Relaxed surfaces of Pt3Si (C2/m)

Miller indices refer to the conventional cell with roughly a = 7.8 Å, b = 7.8 Å, c = 5.4 Å, beta = 133.9°. A slab's termination, or an adsorbate's site, needn't be the most stable one. Unless it was free, the lattice is the bulk crystal's, which may come from another functional.

A (110) slab (18 Pt and 6 Si atoms), relaxed in r2SCAN:
24
Lattice="5.3905 0 0 2.6192 4.8317 0 0 0 26.2674" pbc="T T F"
Pt 5.133 4.444 7.295
Pt 5.258 0.273 7.458
Si 4.121 2.35 7.502
Pt 1.763 2.398 7.55
Si 1.059 0.936 9.414
Pt 3.398 0.97 9.57
Pt 5.323 3.08 9.649
Pt 2.624 3.662 10.013
Pt 5.423 1.159 11.646
Pt 2.718 1.744 12.134
Si 6.931 3.89 12.132
Pt 4.591 3.906 12.176
Si 3.85 2.502 14.135
Pt 6.19 2.486 14.091
Pt 2.673 4.648 14.134
Pt 2.739 0.401 14.621
Pt 2.766 2.73 16.255
Pt 5.458 3.311 16.619
Pt 4.764 0.59 16.698
Si 1.712 0.624 16.854
Pt 3.628 3.994 18.718
Pt 2.904 1.287 18.81
Si 6.659 4.042 18.766
Pt 5.648 1.947 18.973

A (110) slab (18 Pt and 6 Si atoms), relaxed in r2SCAN with the first 8 atoms held:
24
Lattice="5.3905 0 0 2.6192 4.8317 0 0 0 25.9988" pbc="T T F"
Si 3.852 2.502 11.683
Pt 6.194 2.492 11.697
Pt 2.695 4.64 11.746
Pt 2.771 0.392 12.164
Pt 2.771 2.728 13.835
Si 1.691 0.618 14.316
Pt 4.739 0.629 14.302
Pt 5.467 3.312 14.253
Pt 3.578 0.924 7.199
Si 1.282 0.959 7.2
Pt 5.602 3.062 7.338
Pt 2.884 3.669 7.443
Pt 5.401 1.11 9.315
Si 6.931 3.839 9.475
Pt 2.718 1.779 9.696
Pt 4.605 3.921 9.781
Pt 3.557 4.031 16.218
Pt 2.824 1.342 16.302
Si 6.621 4.113 16.524
Pt 5.532 2.01 16.684
Pt 5.277 4.283 18.555
Pt 5.332 0.058 18.66
Pt 1.964 2.196 18.8
Si 4.261 2.161 18.799

A (11-1) slab (18 Pt and 6 Si atoms), relaxed in r2SCAN:
24
Lattice="5.4959 0 0 -2.6923 4.8761 0 0 0 26.2823" pbc="T T F"
Pt 2.619 2.825 7.359
Si 1.538 0.76 7.638
Pt -0.053 3.505 7.574
Pt 4.623 0.766 7.824
Si 1.406 3.797 9.424
Pt -1.755 4.264 9.61
Pt 2.664 1.644 9.765
Pt -0.117 1.979 10.275
Pt 0.419 4.494 11.501
Si -1.235 2.719 12.181
Pt -2.428 4.814 12.175
Pt 1.906 2.23 12.359
Pt 3.948 1.061 13.924
Si 1.593 0.571 14.101
Pt 0.094 3.353 14.107
Pt 2.743 3.673 14.781
Pt 0.475 1.312 16.007
Pt 3.19 1.647 16.518
Pt -0.579 3.903 16.673
Si 1.755 4.369 16.858
Pt 1.231 2.524 18.459
Si -1.18 2.531 18.644
Pt -2.281 4.662 18.709
Pt 3.235 0.466 18.923

A (10-1) slab (24 Pt and 8 Si atoms), relaxed in r2SCAN:
32
Lattice="5.6247 0 0 0 7.8592 0 0 0 24.5507" pbc="T T F"
Si 1.568 0 7.337
Pt 4.355 3.93 7.705
Pt 5.565 1.477 8.241
Pt 2.766 1.824 8.182
Pt 2.766 6.036 8.182
Pt 5.565 6.382 8.241
Pt 1.191 3.93 9.032
Si 3.952 0 9.199
Si 4.533 3.93 9.926
Pt 1.621 0 10.161
Pt 2.886 2.509 10.92
Pt 2.886 5.35 10.92
Pt 0.085 2.141 10.968
Pt 0.085 5.719 10.968
Pt 4.091 0 11.574
Si 1.295 3.93 12.046
Si 1.736 0 12.505
Pt 4.565 3.93 12.977
Pt 0.145 1.421 13.631
Pt 2.946 1.789 13.583
Pt 2.946 6.07 13.583
Pt 0.145 6.439 13.631
Pt 1.41 3.93 14.389
Si 4.123 0 14.625
Si 4.704 3.93 15.352
Pt 1.84 0 15.519
Pt 3.091 2.453 16.31
Pt 3.091 5.406 16.31
Pt 0.265 2.106 16.368
Pt 0.265 5.753 16.368
Pt 4.3 0 16.846
Si 1.463 3.93 17.214

A (20-1) slab (36 Pt and 12 Si atoms), relaxed in r2SCAN:
48
Lattice="7.8592 0 0 0 7.8952 0 0 0 25.7365" pbc="T T F"
Pt 3.93 1.342 7.252
Pt 2.007 7.701 7.935
Pt 5.852 7.701 7.935
Pt 0 6.027 8.019
Si 3.93 3.243 8.419
Pt 2.485 5.077 8.53
Pt 5.374 5.077 8.53
Si 0 0.469 9.013
Pt 1.672 2.331 8.989
Pt 6.187 2.331 8.989
Si 0 4.007 9.027
Si 3.93 6.955 9.074
Pt 0 6.663 10.748
Pt 3.93 2.584 10.75
Pt 2.542 0.114 10.861
Pt 5.317 0.114 10.861
Pt 1.426 4.157 11.023
Pt 6.433 4.157 11.023
Pt 0 1.543 11.211
Pt 3.93 5.433 11.182
Si 3.93 0.542 12.782
Pt 2.115 2.174 12.876
Pt 5.744 2.174 12.876
Si 3.93 3.835 12.859
Si 0 4.551 12.878
Pt 1.814 6.211 12.86
Pt 6.045 6.211 12.86
Si 0 7.843 12.954
Pt 3.93 6.842 14.525
Pt 0 2.953 14.555
Pt 2.503 4.228 14.714
Pt 5.356 4.228 14.714
Pt 1.387 0.376 14.875
Pt 6.472 0.376 14.875
Pt 3.93 1.723 14.989
Pt 0 5.802 14.986
Si 3.93 0.021 16.723
Si 0 1.43 16.663
Si 3.93 4.378 16.71
Pt 2.257 6.054 16.748
Pt 5.602 6.054 16.748
Pt 1.444 3.309 17.206
Pt 6.415 3.309 17.206
Si 0 5.142 17.318
Pt 3.93 2.359 17.718
Pt 1.922 0.684 17.801
Pt 5.937 0.684 17.801
Pt 0 7.043 18.484
